Relaxed structures from a DFT study of SiHCl adsorbed on Rh(111)

They can include metastable forms and reference structures, such as a clean host or a free molecule. Learned potentials proposed many of the starting structures, and made any amorphous part.

A slab (ClHRh64Si), relaxed in rev-vdW-DF2 with the first 32 atoms held:
67
Lattice="10.7803 0 0 -5.3901 9.336 0 0 0 22.5" pbc="T T F"
Rh 0 1.556 6
Rh 2.695 1.556 6
Rh 5.39 1.556 6
Rh 8.085 1.556 6
Rh -1.347 3.89 6
Rh 1.347 3.89 6
Rh 4.043 3.89 6
Rh 6.738 3.89 6
Rh -2.695 6.224 6
Rh 0 6.224 6
Rh 2.695 6.224 6
Rh 5.39 6.224 6
Rh -4.043 8.558 6
Rh -1.348 8.558 6
Rh 1.348 8.558 6
Rh 4.043 8.558 6
Rh 1.347 0.778 8.2
Rh 4.043 0.778 8.2
Rh 6.738 0.778 8.2
Rh 9.433 0.778 8.2
Rh 0 3.112 8.2
Rh 2.695 3.112 8.2
Rh 5.39 3.112 8.2
Rh 8.085 3.112 8.2
Rh -1.347 5.446 8.2
Rh 1.347 5.446 8.2
Rh 4.043 5.446 8.2
Rh 6.738 5.446 8.2
Rh -2.695 7.78 8.2
Rh 0 7.78 8.2
Rh 2.695 7.78 8.2
Rh 5.39 7.78 8.2
Rh 2.686 0.001 10.366
Rh 1.342 2.337 10.369
Rh 4.038 2.341 10.366
Rh 6.733 2.338 10.367
Rh 9.428 2.335 10.364
Rh -0.003 4.672 10.364
Rh 2.696 4.669 10.358
Rh 5.378 4.687 10.385
Rh 8.076 4.673 10.361
Rh -1.354 7.004 10.367
Rh 1.347 7.009 10.365
Rh 4.032 7.008 10.384
Rh 6.715 7.003 10.385
Rh 0.003 9.334 10.367
Rh 2.689 9.332 10.366
Rh 5.389 9.335 10.358
Rh -0.008 1.567 12.533
Rh 2.69 1.559 12.531
Rh 5.383 1.559 12.531
Rh 8.072 1.574 12.533
Rh -1.357 3.896 12.526
Rh 1.334 3.892 12.533
Rh 4.027 3.876 12.524
Rh 6.734 3.881 12.526
Rh -2.689 6.232 12.526
Rh -0.022 6.226 12.533
Rh -4.038 8.579 12.525
Rh -1.354 8.563 12.531
Rh 2.637 6.19 12.591
Rh 5.411 6.212 12.63
Rh 1.327 8.57 12.552
Rh 4.043 8.625 12.591
Si 3.43 7.356 14.393
Cl 5.242 6.308 15.112
H 2.825 7.705 15.715

A slab (ClHRh64Si), relaxed in rev-vdW-DF2 with the first 32 atoms held:
67
Lattice="10.7803 0 0 -5.3901 9.336 0 0 0 22.5" pbc="T T F"
Rh 0 1.556 6
Rh 2.695 1.556 6
Rh 5.39 1.556 6
Rh 8.085 1.556 6
Rh -1.347 3.89 6
Rh 1.347 3.89 6
Rh 4.043 3.89 6
Rh 6.738 3.89 6
Rh -2.695 6.224 6
Rh 0 6.224 6
Rh 2.695 6.224 6
Rh 5.39 6.224 6
Rh -4.043 8.558 6
Rh -1.348 8.558 6
Rh 1.348 8.558 6
Rh 4.043 8.558 6
Rh 1.347 0.778 8.2
Rh 4.043 0.778 8.2
Rh 6.738 0.778 8.2
Rh 9.433 0.778 8.2
Rh 0 3.112 8.2
Rh 2.695 3.112 8.2
Rh 5.39 3.112 8.2
Rh 8.085 3.112 8.2
Rh -1.347 5.446 8.2
Rh 1.347 5.446 8.2
Rh 4.043 5.446 8.2
Rh 6.738 5.446 8.2
Rh -2.695 7.78 8.2
Rh 0 7.78 8.2
Rh 2.695 7.78 8.2
Rh 5.39 7.78 8.2
Rh 4.033 7.009 10.35
Rh 5.382 0.001 10.367
Rh 8.081 0.002 10.368
Rh 1.341 2.335 10.363
Rh 4.039 2.34 10.366
Rh 6.732 2.349 10.384
Rh 9.425 2.34 10.368
Rh -0.011 4.671 10.365
Rh 2.696 4.67 10.364
Rh 5.394 4.674 10.386
Rh 8.072 4.672 10.383
Rh -1.348 7.008 10.35
Rh 1.342 7.004 10.37
Rh 6.731 6.995 10.376
Rh -2.705 9.328 10.372
Rh 5.39 9.329 10.368
Rh 5.377 1.547 12.524
Rh 8.085 1.547 12.528
Rh -0.003 1.551 12.529
Rh 2.685 1.554 12.531
Rh -1.33 3.882 12.533
Rh 1.34 3.89 12.524
Rh 4.007 3.883 12.534
Rh -0.006 6.229 12.532
Rh 2.683 6.225 12.53
Rh -1.349 8.562 12.53
Rh 1.337 8.56 12.533
Rh 4.025 8.565 12.528
Rh 6.733 3.863 12.621
Rh -2.653 6.232 12.584
Rh 5.329 6.239 12.592
Rh -4.053 8.576 12.563
Si 6.732 6.162 14.396
Cl 6.721 4.068 15.117
H 6.736 6.869 15.715

A slab (ClHRh64Si), relaxed in rev-vdW-DF2 with the first 32 atoms held:
67
Lattice="10.7803 0 0 -5.3901 9.336 0 0 0 22.5" pbc="T T F"
Rh 0 1.556 6
Rh 2.695 1.556 6
Rh 5.39 1.556 6
Rh 8.085 1.556 6
Rh -1.347 3.89 6
Rh 1.347 3.89 6
Rh 4.043 3.89 6
Rh 6.738 3.89 6
Rh -2.695 6.224 6
Rh 0 6.224 6
Rh 2.695 6.224 6
Rh 5.39 6.224 6
Rh -4.043 8.558 6
Rh -1.348 8.558 6
Rh 1.348 8.558 6
Rh 4.043 8.558 6
Rh 1.347 0.778 8.2
Rh 4.043 0.778 8.2
Rh 6.738 0.778 8.2
Rh 9.433 0.778 8.2
Rh 0 3.112 8.2
Rh 2.695 3.112 8.2
Rh 5.39 3.112 8.2
Rh 8.085 3.112 8.2
Rh -1.347 5.446 8.2
Rh 1.347 5.446 8.2
Rh 4.043 5.446 8.2
Rh 6.738 5.446 8.2
Rh -2.695 7.78 8.2
Rh 0 7.78 8.2
Rh 2.695 7.78 8.2
Rh 5.39 7.78 8.2
Rh 5.38 0.001 10.367
Rh 8.085 0.002 10.366
Rh 1.342 2.334 10.361
Rh 4.036 2.339 10.365
Rh 6.732 2.346 10.367
Rh 9.429 2.337 10.367
Rh -0.008 4.673 10.363
Rh 2.692 4.673 10.364
Rh 5.391 4.673 10.366
Rh 8.074 4.673 10.364
Rh -1.355 7.01 10.356
Rh 1.342 7.005 10.372
Rh 4.039 7.012 10.356
Rh 6.732 7 10.387
Rh -5.385 9.326 10.384
Rh -2.71 9.325 10.388
Rh -0.015 1.573 12.525
Rh 2.695 1.571 12.524
Rh 5.386 1.563 12.53
Rh 8.072 1.568 12.53
Rh -1.348 3.886 12.534
Rh 1.34 3.892 12.525
Rh 4.025 3.888 12.536
Rh 6.73 3.887 12.548
Rh -0.002 6.227 12.534
Rh 2.681 6.224 12.532
Rh -1.332 8.565 12.527
Rh 1.338 8.566 12.53
Rh 4.007 8.569 12.528
Rh -2.642 6.205 12.593
Rh 5.323 6.21 12.591
Rh -4.052 8.593 12.626
Si 6.728 6.345 14.391
Cl -4.065 8.435 15.114
H 6.725 5.647 15.714
